Relaxed structures from a DFT study of a Si dangling bond (backed by three O) near the interface of SiO2 on Si(001) (model 3)

They can include metastable forms and reference structures, such as a clean host or a free molecule. Learned potentials proposed many of the starting structures, and made any amorphous part.

A reaction's end (H7O69Si133, charge +1), relaxed in r2SCAN:
209
Lattice="10.8886 0 0 0 10.8886 0 0.5359 0.1607 30.0152" pbc="T T T"
O 2.823 8.195 0.131
O 8.328 2.711 0.234
Si 4.414 4.112 0.634
Si 1.67 7.105 0.608
Si 3.935 9.318 0.637
Si 1.309 1.299 0.715
Si 7.266 1.572 0.789
Si 9.437 3.783 0.833
Si 7.464 7.385 0.772
Si 9.157 9.099 0.752
Si 2.828 5.411 1.844
Si 5.587 8.216 1.944
Si 2.839 0.04 1.975
Si 8.331 5.524 1.972
Si 0.105 8.207 1.974
Si 5.686 2.777 2.06
Si 8.315 10.847 2.1
Si 0.051 2.622 2.168
Si 4.237 1.39 3.334
Si 1.497 4.087 3.32
Si 4.23 6.766 3.262
Si 6.993 4.17 3.405
Si 9.724 6.793 3.381
Si 1.465 9.571 3.352
Si 6.851 9.57 3.412
Si 9.643 1.272 3.52
Si 2.861 8.155 4.638
Si 2.863 2.742 4.695
Si 0.172 5.434 4.738
Si 5.564 5.473 4.726
Si 8.288 8.17 4.694
Si 5.542 0.045 4.769
Si 8.301 2.741 4.762
Si 0.153 10.851 4.82
Si 1.511 1.378 6.095
Si 6.923 1.396 6.115
Si 4.215 4.098 6.079
Si 9.689 4.078 6.102
Si 1.527 6.817 6.069
Si 6.936 6.827 6.085
Si 4.182 9.52 6.065
Si 9.637 9.499 6.114
Si 8.303 5.444 7.431
Si 0.135 8.146 7.439
Si 5.564 8.187 7.44
Si 2.844 10.885 7.443
Si 0.145 2.717 7.469
Si 5.567 2.751 7.459
Si 2.867 5.459 7.451
Si 8.291 10.9 7.456
Si 4.203 1.375 8.787
Si 9.656 1.362 8.833
Si 1.51 4.083 8.81
Si 6.948 4.097 8.815
Si 4.224 6.822 8.826
Si 9.671 6.786 8.797
Si 1.476 9.526 8.803
Si 6.914 9.551 8.811
Si 8.288 8.152 10.121
Si 2.873 2.727 10.173
Si 8.291 2.732 10.194
Si 11.026 5.423 10.159
Si 5.597 5.455 10.178
Si 2.842 8.185 10.177
Si 5.547 10.931 10.157
Si 11.018 10.876 10.181
Si 1.516 1.354 11.522
Si 6.877 1.398 11.547
Si 4.245 4.088 11.54
Si 9.677 4.087 11.55
Si 1.5 6.771 11.518
Si 6.962 6.815 11.536
Si 9.623 9.494 11.495
Si 4.19 9.588 11.526
Si 10.957 8.084 12.831
Si 5.578 8.221 12.818
Si 8.211 10.842 12.81
Si 11.056 2.707 12.868
Si 2.904 5.45 12.893
Si 8.321 5.452 12.924
Si 5.562 2.771 12.988
Si 2.849 10.924 12.952
Si 9.592 1.31 14.073
Si 1.427 9.431 14.128
Si 1.56 4.055 14.233
Si 4.274 6.892 14.206
Si 6.968 4.156 14.346
Si 9.662 6.79 14.335
Si 6.884 9.525 14.258
Si 4.201 1.409 14.385
Si 10.881 10.747 15.386
Si 8.373 2.673 15.54
Si 2.808 8.174 15.526
Si 11.099 5.389 15.598
Si 5.757 5.754 15.648
Si 8.263 8.197 15.645
Si 5.579 10.901 15.682
Si 3.045 2.972 15.761
O 1.07 0.883 16.084
Si 10.108 3.644 16.789
Si 7.263 1.146 16.933
Si 4.211 4.63 16.869
Si 1.787 6.561 16.898
Si 3.995 9.632 16.895
Si 9.403 9.758 16.915
Si 0.822 2.003 17.227
Si 6.902 7.129 17.246
O 2.337 2.601 17.256
O 3.012 5.61 17.439
O 8.345 10.905 17.453
H 3.092 10.56 17.632
O 6.74 1.982 18.241
O 5.004 4.006 18.151
H 9.715 4.013 18.163
O 1.071 7.203 18.218
O 9.986 8.996 18.254
Si 5.368 8.527 18.383
O 11.193 1.19 18.534
Si 6.299 3.397 18.884
O 7.546 4.444 18.919
O 9.548 6.429 18.959
Si 10.608 7.667 18.954
Si 7.968 6.016 19.105
O 5.987 9.798 19.258
O 4.754 7.513 19.543
Si 10.896 1.216 20.112
O 5.823 3.117 20.394
O 9.301 1.153 20.469
O 11.027 8.099 20.465
O 0.634 2.584 20.671
O 7.678 6.33 20.698
Si 5.633 10.39 20.723
O 4.638 0.773 20.758
O 0.672 10.76 20.75
O 3.229 2.943 21.034
Si 4.542 7.664 21.14
Si 4.695 2.324 21.222
O 1.563 4.955 21.371
Si 10.904 9.422 21.382
O 7.006 10.892 21.398
O 3.01 7.276 21.502
Si 8.575 0.237 21.597
Si 1.746 3.333 21.554
O 4.905 9.195 21.565
O 9.321 9.691 21.638
O 5.489 6.679 22.007
Si 6.989 6.097 22.139
Si 2.28 6.07 22.289
O 6.971 4.54 22.615
O 5.197 2.49 22.766
O 0.742 9.167 22.804
O 8.758 0.96 23.033
O 1.466 2.842 23.069
O 3.426 5.253 23.1
O 7.724 6.934 23.332
O 1.262 6.668 23.398
Si 6.194 3.482 23.57
H 1.915 3.263 23.807
Si 0.626 8.044 23.946
O 9.984 7.795 24.346
O 7.204 2.558 24.437
Si 8.129 1.237 24.473
O 5.323 4.347 24.636
Si 3.902 5.09 24.613
Si 8.561 7.162 24.684
O 7.229 10.802 24.927
O 2.731 4.224 25.316
O 4.059 6.566 25.3
O 1.392 8.554 25.271
H 4.71 9.598 25.434
O 9.345 1.436 25.511
O 8.718 5.772 25.5
O 7.815 8.261 25.669
O 5.359 8.923 25.71
H 2.908 10.482 25.828
Si 6.996 9.595 25.952
O 0.782 2.675 26.183
Si 2.115 9.387 26.434
Si 4.478 7.549 26.479
Si 10.174 2.226 26.649
Si 2.059 3.557 26.628
O 9.365 3.594 26.981
Si 9.008 5.175 26.983
O 3.24 8.363 27.079
O 3.176 2.603 27.295
O 5.342 4.154 27.398
O 6.931 10.146 27.448
O 5.476 6.84 27.497
O 1.094 9.981 27.512
O 1.683 4.762 27.624
O 10.243 6.019 27.63
O 5.418 1.432 27.708
O 7.655 5.374 27.84
O 10.339 1.172 27.87
Si 4.616 2.814 27.996
Si 6.078 5.423 28.11
Si 6.16 0.234 28.526
Si 0.604 5.527 28.558
Si 11.031 10.77 28.582
O 9.943 9.729 29.176
O 1.393 6.739 29.273
H 7.715 7.32 29.348
O 5.089 10.186 29.285
O 7.233 0.92 29.491
O 4.463 3.107 29.575
O 10.891 4.462 29.595
H 2.378 2.404 29.742
O 5.769 5.366 29.694
O 1.005 0.347 29.85

A reaction's end (H7O69Si133, charge +1), relaxed in r2SCAN:
209
Lattice="10.8886 0 0 0 10.8886 0 0.5359 0.1607 30.0152" pbc="T T T"
O 2.802 8.202 0.123
O 8.326 2.7 0.23
Si 4.401 4.096 0.633
Si 1.66 7.098 0.596
Si 3.931 9.314 0.624
Si 1.306 1.31 0.733
Si 7.252 1.566 0.776
Si 9.424 3.779 0.838
Si 7.445 7.371 0.766
Si 9.138 9.083 0.76
Si 2.817 5.403 1.837
Si 5.573 8.207 1.94
Si 2.837 0.035 1.972
Si 8.315 5.517 1.974
Si 0.094 8.194 1.97
Si 5.677 2.767 2.059
Si 8.299 10.843 2.094
Si 10.925 2.622 2.179
Si 4.231 1.384 3.335
Si 1.488 4.087 3.321
Si 4.217 6.759 3.258
Si 1.457 9.565 3.344
Si 6.979 4.162 3.405
Si 9.711 6.784 3.381
Si 6.839 9.563 3.408
Si 9.628 1.264 3.52
Si 2.851 8.15 4.635
Si 2.856 2.738 4.693
Si 0.163 5.431 4.74
Si 5.552 5.468 4.724
Si 8.278 8.166 4.692
Si 5.534 0.038 4.769
Si 8.29 2.735 4.762
Si 0.144 10.844 4.815
Si 1.502 1.374 6.091
Si 6.914 1.391 6.115
Si 4.206 4.094 6.079
Si 9.68 4.073 6.101
Si 1.519 6.815 6.068
Si 6.927 6.822 6.082
Si 4.173 9.514 6.063
Si 9.629 9.494 6.111
Si 8.295 5.441 7.428
Si 11.017 8.144 7.438
Si 5.557 8.184 7.438
Si 2.837 10.883 7.441
Si 0.138 2.713 7.466
Si 5.56 2.748 7.458
Si 2.86 5.457 7.45
Si 8.285 10.897 7.454
Si 4.196 1.372 8.786
Si 9.65 1.359 8.832
Si 1.503 4.08 8.808
Si 6.941 4.094 8.813
Si 4.218 6.819 8.825
Si 9.664 6.783 8.795
Si 1.469 9.524 8.801
Si 6.908 9.548 8.809
Si 8.283 8.151 10.119
Si 2.867 2.726 10.171
Si 8.286 2.731 10.192
Si 11.021 5.422 10.157
Si 5.592 5.454 10.176
Si 2.837 8.184 10.174
Si 5.542 10.93 10.156
Si 11.014 10.875 10.18
Si 1.512 1.354 11.521
Si 6.873 1.398 11.545
Si 4.241 4.087 11.538
Si 9.672 4.087 11.548
Si 1.496 6.771 11.515
Si 6.958 6.814 11.534
Si 9.618 9.494 11.493
Si 4.186 9.587 11.524
Si 10.955 8.086 12.828
Si 5.576 8.222 12.816
Si 8.209 10.843 12.809
Si 11.053 2.708 12.866
Si 2.902 5.451 12.89
Si 8.318 5.453 12.922
Si 5.559 2.772 12.987
Si 2.846 10.924 12.95
Si 9.591 1.312 14.072
Si 1.425 9.433 14.127
Si 1.56 4.056 14.23
Si 4.274 6.891 14.204
Si 6.965 4.158 14.345
Si 9.661 6.791 14.331
Si 6.882 9.527 14.257
Si 4.199 1.41 14.384
Si 10.88 10.75 15.386
Si 8.371 2.675 15.538
Si 2.809 8.175 15.521
Si 11.099 5.392 15.594
Si 5.758 5.758 15.65
Si 8.264 8.2 15.64
Si 5.577 10.902 15.682
Si 3.046 2.976 15.759
O 1.068 0.882 16.09
Si 10.107 3.647 16.783
Si 7.262 1.149 16.933
Si 4.214 4.631 16.871
Si 1.79 6.562 16.893
Si 3.993 9.631 16.894
Si 9.402 9.761 16.911
Si 0.821 2.01 17.226
Si 6.906 7.137 17.244
O 2.336 2.606 17.253
O 3.013 5.611 17.437
O 8.344 10.907 17.45
H 3.087 10.56 17.627
O 6.742 1.987 18.24
O 5.006 4.007 18.154
H 9.718 4.015 18.158
O 1.076 7.21 18.211
O 9.988 9 18.249
Si 5.375 8.537 18.383
O 11.19 1.211 18.541
Si 6.307 3.405 18.882
O 7.554 4.452 18.9
O 9.555 6.433 18.948
Si 10.612 7.671 18.945
Si 7.974 6.022 19.101
O 5.982 9.821 19.247
O 4.784 7.515 19.546
Si 10.904 1.232 20.12
O 5.85 3.135 20.399
O 9.315 1.171 20.492
O 11.032 8.104 20.457
O 0.654 2.591 20.685
O 7.692 6.329 20.694
Si 5.638 10.41 20.718
O 0.684 10.768 20.741
O 4.652 0.8 20.763
O 3.252 2.971 21.017
Si 4.57 7.679 21.144
Si 4.717 2.35 21.228
O 1.578 4.96 21.401
Si 10.908 9.432 21.364
O 7.018 10.902 21.383
O 3.04 7.27 21.497
Si 8.58 0.248 21.61
Si 1.774 3.337 21.561
O 4.903 9.217 21.551
O 9.331 9.7 21.634
O 5.524 6.712 22.022
Si 7.02 6.119 22.149
Si 2.33 6.066 22.299
O 6.988 4.566 22.636
O 5.202 2.529 22.773
O 0.752 9.17 22.788
O 8.751 0.949 23.054
O 1.525 2.825 23.076
O 3.468 5.249 23.113
O 7.787 6.962 23.316
O 1.334 6.682 23.426
Si 6.209 3.505 23.588
H 1.973 3.266 23.804
Si 0.644 8.042 23.911
O 7.214 2.568 24.442
O 10.047 7.761 24.387
Si 8.089 1.209 24.49
Si 3.924 5.111 24.641
O 5.347 4.372 24.663
Si 8.573 7.202 24.699
O 7.171 10.809 24.922
O 1.435 8.64 25.233
O 2.748 4.219 25.319
O 4.031 6.58 25.328
O 9.321 1.419 25.522
O 8.7 5.799 25.51
O 7.891 8.337 25.645
H 3.246 10.436 25.716
O 5.388 8.873 25.755
Si 6.877 9.567 25.922
H 2.76 10.91 26.066
O 0.784 2.651 26.155
Si 4.601 7.616 26.417
Si 10.165 2.229 26.624
Si 2.05 3.55 26.615
Si 1.995 9.112 26.607
O 9.388 3.607 26.966
Si 8.99 5.182 26.98
O 3.274 8.35 27.112
O 3.148 2.583 27.3
O 5.323 4.128 27.407
O 6.949 10.164 27.428
O 5.453 6.805 27.513
O 1.109 9.989 27.544
O 1.647 4.748 27.608
O 10.224 6.031 27.64
O 5.383 1.412 27.714
O 7.641 5.337 27.848
O 10.356 1.181 27.861
Si 4.595 2.795 28.003
Si 6.058 5.406 28.109
Si 6.163 0.213 28.498
Si 0.586 5.521 28.556
Si 10.995 10.8 28.622
O 1.392 6.751 29.238
O 9.939 9.721 29.177
H 7.705 7.306 29.341
O 5.091 10.169 29.277
O 7.216 0.921 29.481
O 4.433 3.092 29.582
O 10.889 4.472 29.614
H 2.351 2.41 29.745
O 5.768 5.339 29.7
O 0.995 0.352 29.867

A reaction's end (H7O69Si133, charge +1), relaxed in HSE06:
209
Lattice="10.8886 0 0 0 10.8886 0 0.5359 0.1607 30.0152" pbc="T T T"
O 2.833 8.187 0.16
O 8.327 2.711 0.267
Si 4.423 4.117 0.649
Si 1.68 7.096 0.632
Si 1.316 1.291 0.735
Si 3.941 9.31 0.663
Si 7.268 1.569 0.811
Si 7.477 7.384 0.806
Si 9.17 9.102 0.775
Si 9.438 3.78 0.86
Si 2.842 5.412 1.869
Si 2.835 0.026 1.998
Si 8.336 5.52 2.001
Si 0.112 8.201 1.993
Si 5.595 8.212 1.968
Si 5.685 2.773 2.076
Si 8.319 10.845 2.119
Si 0.056 2.614 2.185
Si 4.236 1.385 3.346
Si 1.504 4.083 3.332
Si 4.238 6.764 3.283
Si 6.991 4.166 3.421
Si 9.73 6.79 3.4
Si 1.467 9.562 3.373
Si 6.856 9.569 3.428
Si 9.646 1.269 3.537
Si 2.866 2.737 4.706
Si 0.179 5.429 4.748
Si 5.567 5.47 4.741
Si 2.865 8.15 4.654
Si 8.291 8.167 4.704
Si 5.544 0.043 4.778
Si 8.302 2.737 4.772
Si 0.154 10.846 4.832
Si 1.513 1.376 6.102
Si 6.924 1.394 6.121
Si 4.216 4.095 6.087
Si 9.692 4.075 6.107
Si 1.531 6.812 6.078
Si 6.94 6.824 6.093
Si 4.185 9.518 6.072
Si 9.637 9.496 6.122
Si 8.306 5.441 7.432
Si 0.137 8.142 7.44
Si 5.566 8.185 7.442
Si 2.846 10.883 7.446
Si 0.145 2.715 7.471
Si 5.569 2.748 7.46
Si 2.869 5.455 7.456
Si 8.291 10.898 7.458
Si 4.204 1.373 8.785
Si 9.656 1.36 8.831
Si 1.509 4.081 8.809
Si 6.949 4.095 8.811
Si 4.224 6.82 8.825
Si 9.672 6.784 8.794
Si 1.476 9.523 8.8
Si 6.914 9.55 8.81
Si 8.289 8.15 10.113
Si 2.873 2.725 10.165
Si 8.289 2.73 10.188
Si 11.027 5.423 10.153
Si 5.598 5.454 10.169
Si 2.84 8.183 10.171
Si 5.547 10.93 10.152
Si 11.018 10.874 10.173
Si 1.516 1.352 11.508
Si 6.875 1.397 11.54
Si 4.245 4.087 11.527
Si 9.674 4.088 11.536
Si 1.498 6.771 11.511
Si 6.961 6.814 11.523
Si 9.623 9.493 11.483
Si 4.186 9.588 11.514
Si 11.054 2.706 12.845
Si 10.955 8.087 12.819
Si 5.573 8.22 12.799
Si 8.211 10.837 12.796
Si 2.905 5.448 12.877
Si 8.317 5.452 12.905
Si 2.846 10.922 12.937
Si 5.558 2.771 12.974
Si 9.594 1.311 14.049
Si 1.426 9.435 14.115
Si 1.556 4.053 14.206
Si 4.272 6.892 14.187
Si 6.877 9.521 14.238
Si 6.962 4.159 14.324
Si 9.653 6.792 14.313
Si 4.195 1.408 14.367
Si 10.871 10.747 15.367
Si 8.37 2.673 15.503
Si 2.809 8.173 15.505
Si 11.097 5.391 15.559
Si 5.752 5.754 15.629
Si 8.243 8.186 15.625
Si 3.031 2.97 15.737
Si 5.576 10.899 15.657
O 1.047 0.867 16.1
Si 10.099 3.651 16.745
Si 4.201 4.627 16.84
Si 7.26 1.15 16.899
Si 1.78 6.557 16.866
Si 3.999 9.629 16.873
Si 9.384 9.752 16.878
Si 0.806 2.014 17.213
O 2.321 2.603 17.226
Si 6.891 7.123 17.237
O 3.002 5.608 17.404
O 8.336 10.906 17.412
H 3.095 10.559 17.603
O 5.002 4.009 18.117
H 9.69 4.038 18.108
O 6.738 1.996 18.198
O 1.051 7.194 18.178
O 9.976 8.987 18.208
Si 5.36 8.526 18.373
O 11.176 1.246 18.543
Si 6.29 3.399 18.856
O 7.534 4.446 18.908
O 9.537 6.436 18.947
Si 10.598 7.669 18.92
Si 7.963 6.013 19.1
O 5.973 9.797 19.247
O 4.747 7.519 19.536
Si 10.887 1.239 20.118
O 5.804 3.107 20.359
O 11.029 8.119 20.42
O 9.297 1.172 20.485
O 4.633 0.768 20.749
O 0.626 2.592 20.702
O 7.685 6.317 20.695
Si 5.628 10.388 20.711
O 0.664 10.773 20.727
O 3.223 2.937 21.036
Si 4.546 7.667 21.133
Si 4.69 2.319 21.204
Si 10.9 9.43 21.348
O 1.569 4.952 21.401
O 7.005 10.887 21.378
O 3.022 7.267 21.501
Si 8.569 0.233 21.589
Si 1.749 3.332 21.574
O 4.902 9.197 21.556
O 9.318 9.69 21.6
O 5.506 6.695 21.997
Si 6.997 6.098 22.137
Si 2.287 6.077 22.303
O 6.957 4.545 22.615
O 5.205 2.487 22.741
O 0.729 9.171 22.771
O 8.748 0.92 23.041
O 1.487 2.833 23.087
O 3.429 5.268 23.122
O 7.739 6.922 23.335
O 1.27 6.693 23.4
Si 6.188 3.475 23.557
H 1.917 3.27 23.824
Si 0.625 8.069 23.93
O 9.988 7.813 24.342
O 7.205 2.551 24.414
Si 8.126 1.234 24.474
O 5.31 4.314 24.634
Si 3.905 5.083 24.629
Si 8.571 7.173 24.685
O 7.224 10.814 24.956
O 1.391 8.606 25.242
O 2.727 4.233 25.335
O 4.089 6.551 25.316
O 9.345 1.456 25.5
O 8.744 5.797 25.516
H 4.705 9.598 25.483
O 7.815 8.275 25.66
O 5.357 8.923 25.739
H 2.924 10.496 25.855
Si 6.993 9.6 25.969
O 0.788 2.671 26.197
Si 2.113 9.396 26.432
Si 4.48 7.542 26.494
Si 10.174 2.229 26.647
Si 2.059 3.557 26.643
O 9.375 3.602 26.98
Si 9.018 5.182 26.993
O 3.225 8.349 27.063
O 3.184 2.613 27.309
O 5.359 4.148 27.415
O 5.465 6.835 27.523
O 1.09 9.975 27.513
O 6.923 10.147 27.465
O 1.673 4.75 27.644
O 5.411 1.43 27.745
O 10.247 6.015 27.661
O 7.657 5.383 27.836
O 10.33 1.159 27.854
Si 4.619 2.82 28.015
Si 6.085 5.421 28.124
Si 6.161 0.233 28.552
Si 0.605 5.518 28.586
Si 11.034 10.773 28.582
O 9.959 9.735 29.202
O 1.407 6.718 29.304
O 5.101 10.184 29.319
H 7.732 7.308 29.385
O 7.234 0.919 29.513
O 4.456 3.127 29.588
O 10.889 4.462 29.626
O 5.788 5.36 29.708
O 1.016 0.372 29.831
H 2.42 2.405 29.795

A reaction's end (H7O69Si133, charge +1), relaxed in HSE06:
209
Lattice="10.8886 0 0 0 10.8886 0 0.5359 0.1607 30.0152" pbc="T T T"
O 2.812 8.192 0.152
O 8.324 2.7 0.263
Si 4.411 4.103 0.644
Si 1.671 7.089 0.622
Si 3.937 9.305 0.65
Si 1.313 1.3 0.753
Si 7.252 1.562 0.797
Si 7.459 7.37 0.8
Si 9.152 9.086 0.783
Si 9.425 3.774 0.865
Si 2.833 5.404 1.861
Si 2.833 0.019 1.995
Si 8.32 5.513 2.003
Si 0.102 8.188 1.99
Si 5.581 8.203 1.964
Si 5.675 2.763 2.072
Si 8.303 10.84 2.113
Si 0.042 2.614 2.195
Si 4.23 1.379 3.346
Si 1.495 4.082 3.333
Si 4.225 6.757 3.28
Si 6.977 4.157 3.42
Si 9.718 6.781 3.399
Si 1.458 9.555 3.367
Si 6.844 9.561 3.424
Si 9.632 1.26 3.536
Si 2.858 2.733 4.704
Si 0.17 5.426 4.75
Si 5.556 5.464 4.739
Si 2.856 8.145 4.65
Si 8.282 8.163 4.702
Si 5.536 0.037 4.778
Si 8.291 2.732 4.771
Si 0.146 10.839 4.828
Si 1.504 1.371 6.098
Si 6.916 1.389 6.121
Si 4.207 4.09 6.087
Si 9.683 4.07 6.105
Si 1.523 6.809 6.077
Si 6.931 6.82 6.09
Si 4.177 9.513 6.07
Si 9.629 9.491 6.12
Si 8.299 5.437 7.429
Si 11.019 8.14 7.439
Si 5.559 8.182 7.441
Si 2.84 10.88 7.443
Si 0.139 2.711 7.468
Si 5.562 2.745 7.46
Si 2.862 5.453 7.455
Si 8.286 10.895 7.457
Si 4.198 1.369 8.783
Si 9.65 1.357 8.829
Si 1.503 4.077 8.807
Si 6.943 4.092 8.81
Si 4.219 6.817 8.823
Si 9.666 6.781 8.792
Si 1.47 9.521 8.798
Si 6.908 9.547 8.808
Si 8.284 8.149 10.112
Si 2.868 2.723 10.163
Si 8.285 2.728 10.186
Si 11.022 5.422 10.151
Si 5.594 5.452 10.168
Si 2.836 8.182 10.169
Si 5.543 10.929 10.151
Si 11.014 10.873 10.171
Si 1.512 1.351 11.507
Si 6.872 1.396 11.538
Si 4.241 4.085 11.525
Si 9.67 4.087 11.535
Si 1.495 6.771 11.508
Si 6.957 6.813 11.522
Si 9.619 9.492 11.481
Si 4.183 9.586 11.512
Si 11.053 2.707 12.843
Si 10.953 8.088 12.816
Si 5.572 8.22 12.798
Si 8.209 10.838 12.795
Si 2.904 5.449 12.874
Si 8.315 5.452 12.904
Si 2.845 10.923 12.935
Si 5.555 2.772 12.973
Si 9.593 1.312 14.048
Si 1.424 9.436 14.114
Si 1.556 4.054 14.204
Si 4.273 6.891 14.186
Si 6.876 9.523 14.237
Si 6.96 4.16 14.324
Si 9.652 6.793 14.31
Si 4.194 1.408 14.366
Si 10.872 10.75 15.367
Si 8.368 2.675 15.501
Si 2.81 8.174 15.502
Si 11.097 5.393 15.556
Si 5.753 5.758 15.631
Si 8.244 8.188 15.621
Si 3.033 2.973 15.736
Si 5.575 10.9 15.658
O 1.045 0.865 16.106
Si 10.099 3.654 16.74
Si 4.204 4.628 16.842
Si 7.259 1.153 16.899
Si 1.783 6.558 16.863
Si 3.997 9.628 16.872
Si 9.384 9.755 16.874
Si 0.806 2.019 17.212
O 2.321 2.608 17.223
Si 6.896 7.131 17.236
O 3.004 5.608 17.403
O 8.336 10.908 17.41
H 3.091 10.558 17.599
O 5.005 4.009 18.12
H 9.694 4.041 18.104
O 6.742 2 18.198
O 1.058 7.2 18.173
O 9.98 8.991 18.202
Si 5.368 8.537 18.373
O 11.173 1.266 18.548
Si 6.299 3.406 18.855
O 7.543 4.453 18.892
O 9.544 6.44 18.939
Si 10.603 7.674 18.913
Si 7.97 6.019 19.098
O 5.969 9.819 19.236
O 4.777 7.522 19.539
Si 10.895 1.256 20.125
O 5.829 3.124 20.364
O 11.035 8.127 20.413
O 9.311 1.189 20.506
O 0.644 2.603 20.712
O 7.7 6.315 20.694
Si 5.635 10.407 20.707
O 0.677 10.784 20.721
O 4.648 0.793 20.756
O 3.243 2.962 21.02
Si 4.575 7.681 21.136
Si 4.71 2.344 21.211
Si 10.906 9.443 21.331
O 1.584 4.96 21.424
O 7.018 10.896 21.363
O 3.051 7.263 21.495
O 4.904 9.217 21.543
Si 8.576 0.245 21.604
Si 1.774 3.338 21.578
O 9.331 9.703 21.602
O 5.539 6.724 22.01
Si 7.027 6.118 22.148
Si 2.336 6.074 22.309
O 6.974 4.569 22.637
O 5.207 2.526 22.749
O 0.746 9.177 22.755
O 8.739 0.916 23.06
O 1.537 2.824 23.091
O 3.466 5.263 23.131
O 7.796 6.949 23.321
O 1.339 6.707 23.422
Si 6.2 3.498 23.577
H 1.968 3.275 23.82
Si 0.643 8.066 23.892
O 7.209 2.56 24.422
O 10.048 7.783 24.373
Si 8.086 1.207 24.491
O 5.33 4.34 24.662
Si 3.923 5.106 24.653
Si 8.584 7.213 24.699
O 7.17 10.818 24.951
O 1.43 8.682 25.207
O 2.737 4.231 25.336
O 4.055 6.569 25.34
O 9.322 1.441 25.511
O 8.733 5.822 25.523
O 7.896 8.348 25.639
H 3.217 10.447 25.7
O 5.396 8.866 25.775
Si 6.879 9.568 25.94
H 2.763 10.917 26.102
O 0.788 2.65 26.175
Si 4.601 7.613 26.429
Si 10.164 2.232 26.625
Si 2.051 3.552 26.631
Si 1.99 9.129 26.588
O 9.392 3.615 26.968
Si 9.001 5.191 26.989
O 3.259 8.35 27.088
O 3.16 2.593 27.307
O 5.344 4.122 27.421
O 6.939 10.162 27.446
O 5.436 6.801 27.535
O 1.104 9.987 27.538
O 1.642 4.736 27.633
O 5.377 1.411 27.75
O 10.232 6.024 27.669
O 10.342 1.166 27.847
O 7.643 5.356 27.839
Si 4.601 2.802 28.019
Si 6.064 5.408 28.119
Si 6.164 0.211 28.524
Si 0.59 5.51 28.585
Si 10.997 10.802 28.62
O 9.957 9.724 29.202
O 1.403 6.727 29.274
O 5.101 10.169 29.313
H 7.724 7.294 29.379
O 7.218 0.919 29.502
O 4.426 3.115 29.591
O 10.886 4.469 29.642
O 5.786 5.335 29.711
O 1.009 0.376 29.845
H 2.397 2.409 29.797
